Relaxed structures: Fm-3m TbAs(100) on P63/mmc InGaO3(11-20)

4 cells of TbAs(100) on 1 of InGaO3(11-20), with [001] along [1-100]; the film is strained by +3.2% and −1.2% in the plane and +0.0% along its normal. The learned potential PET-MAD placed the film on the substrate, for up to three pairs of terminations. DFT then relaxed up to 6 Å on each side of the interface, with the rest of the substrate held and the rest of the film rigid, and the same atoms of each slab alone.

The interface (16 As, 22 Ga, 22 In, 66 O and 16 Tb atoms), relaxed in r2SCAN+rVV10:
142
Lattice="5.753 0 0 0 12.0271 0 0 0 40.96" pbc="T T F"
O 3.847 4.84 6.63
O 1.907 10.853 6.634
O 4.141 1.071 6.678
O 0.245 3.335 6.737
O 1.613 7.084 6.678
O 5.511 9.346 6.736
In 0.028 5.654 6.835
In 5.726 11.667 6.835
Ga 4.187 2.96 6.911
Ga 1.568 8.974 6.911
In 2.872 0.064 8.254
O 0.965 1.006 8.275
In 2.881 6.08 8.253
O 4.788 7.021 8.274
O 2.98 2.9 8.379
Ga 1.085 2.981 8.366
O 2.774 8.911 8.379
Ga 4.669 8.995 8.365
O 1.109 4.961 8.54
O 4.646 10.973 8.539
In 5.741 0.053 10.046
O 3.823 1.057 10.049
O 0.05 2.939 10
O 3.876 4.973 9.995
In 0.012 6.068 10.045
O 1.93 7.071 10.049
O 5.703 8.95 9.999
O 1.877 10.986 9.995
Ga 3.882 3.018 10.061
Ga 1.872 9.032 10.061
In 2.877 0 11.682
O 0.959 1.052 11.682
Ga 0.959 3.007 11.682
O 2.877 3.007 11.682
O 0.959 4.962 11.682
In 2.877 6.014 11.682
O 4.794 7.065 11.682
O 2.877 9.02 11.682
Ga 4.794 9.02 11.682
O 4.794 10.976 11.682
In 0 0 13.343
O 3.835 1.052 13.343
O 0 3.007 13.343
Ga 3.835 3.007 13.343
O 3.835 4.962 13.343
In 0 6.014 13.343
O 1.918 7.065 13.343
O 0 9.02 13.343
Ga 1.918 9.02 13.343
O 1.918 10.976 13.343
In 2.877 0 15.004
O 0.959 1.052 15.004
Ga 0.959 3.007 15.004
O 2.877 3.007 15.004
O 0.959 4.962 15.004
In 2.877 6.014 15.004
O 4.794 7.065 15.004
O 2.877 9.02 15.004
Ga 4.794 9.02 15.004
O 4.794 10.976 15.004
In 0 0 16.665
O 3.835 1.052 16.665
O 0 3.007 16.665
Ga 3.835 3.007 16.665
O 3.835 4.962 16.665
In 0 6.014 16.665
O 1.918 7.065 16.665
O 0 9.02 16.665
Ga 1.918 9.02 16.665
O 1.918 10.976 16.665
In 2.877 0 18.325
O 0.959 1.052 18.325
Ga 0.959 3.007 18.325
O 2.877 3.007 18.325
O 0.959 4.962 18.325
In 2.877 6.014 18.325
O 4.794 7.065 18.325
O 2.877 9.02 18.325
Ga 4.794 9.02 18.325
O 4.794 10.976 18.325
In 0 0 19.962
O 3.839 1.046 19.983
Ga 3.831 3.007 19.978
O 5.744 3.006 19.983
O 3.838 4.967 19.983
In 0 6.013 19.962
O 1.915 7.06 19.983
O 0.008 9.02 19.983
Ga 1.922 9.02 19.978
O 1.915 10.981 19.983
In 2.876 0.001 21.635
O 0.936 1.06 21.637
O 2.836 3.008 21.61
O 0.936 4.954 21.637
In 2.876 6.014 21.635
O 4.817 7.073 21.637
O 2.917 9.021 21.61
O 4.817 10.968 21.637
Ga 0.914 3.007 21.677
Ga 4.838 9.021 21.677
In 0 0 23.217
In 0 6.014 23.217
O 3.76 1.02 23.301
Ga 3.76 3.007 23.27
O 5.695 3.007 23.33
O 3.76 4.994 23.301
O 1.992 7.034 23.301
O 0.057 9.021 23.33
Ga 1.992 9.021 23.27
O 1.992 11.007 23.301
Tb 2.876 0.001 25.207
Tb 2.876 6.014 25.208
Tb 0.074 3.007 25.583
As 2.896 3.007 25.603
As 2.856 9.021 25.603
Tb 5.678 9.021 25.583
As -0.001 0.001 25.752
As -0.001 6.014 25.752
As 2.876 0.001 28.484
As 0.022 3.008 28.518
Tb 2.899 3.008 28.515
As 2.876 6.014 28.484
Tb 2.853 9.021 28.515
As 5.73 9.021 28.518
Tb -0.001 0.001 28.57
Tb 0 6.014 28.57
Tb 2.876 0.001 31.431
As 5.752 0 31.401
Tb 0 3.008 31.431
As 2.876 3.007 31.401
Tb 2.876 6.015 31.431
As 5.752 6.014 31.401
Tb 0 9.021 31.431
As 2.876 9.021 31.401
Tb 5.75 0.002 34.213
Tb 2.873 3.009 34.213
Tb 5.75 6.015 34.213
Tb 2.873 9.022 34.213
As 2.876 0.002 34.355
As 5.752 3.009 34.355
As 2.876 6.016 34.355
As 5.752 9.023 34.355

The strained slab of Fm-3m TbAs(100) alone (16 As and 16 Tb atoms), relaxed in r2SCAN+rVV10:
32
Lattice="5.753 0 0 0 12.0271 0 0 0 22.4" pbc="T T F"
As 5.751 0.004 6.816
As 2.875 3.011 6.816
As 5.751 6.018 6.816
As 2.875 9.024 6.816
Tb 2.872 0.004 6.961
Tb 5.749 3.01 6.961
Tb 2.872 6.017 6.961
Tb 5.749 9.024 6.961
Tb 5.752 0.002 9.737
Tb 2.875 3.008 9.737
Tb 5.752 6.015 9.737
Tb 2.875 9.022 9.737
As 2.875 0.003 9.776
As 5.751 3.01 9.776
As 2.875 6.017 9.776
As 5.751 9.023 9.776
As 5.752 -0.001 12.631
As 2.875 3.006 12.631
As 5.752 6.013 12.631
As 2.875 9.02 12.631
Tb 2.876 0 12.66
Tb 0 3.007 12.66
Tb 2.876 6.014 12.66
Tb 0 9.02 12.66
Tb 5.75 0.001 15.443
Tb 2.873 3.007 15.443
Tb 5.75 6.014 15.443
Tb 2.873 9.021 15.443
As 2.876 0.001 15.584
As 5.752 3.008 15.584
As 2.876 6.015 15.584
As 5.752 9.021 15.584
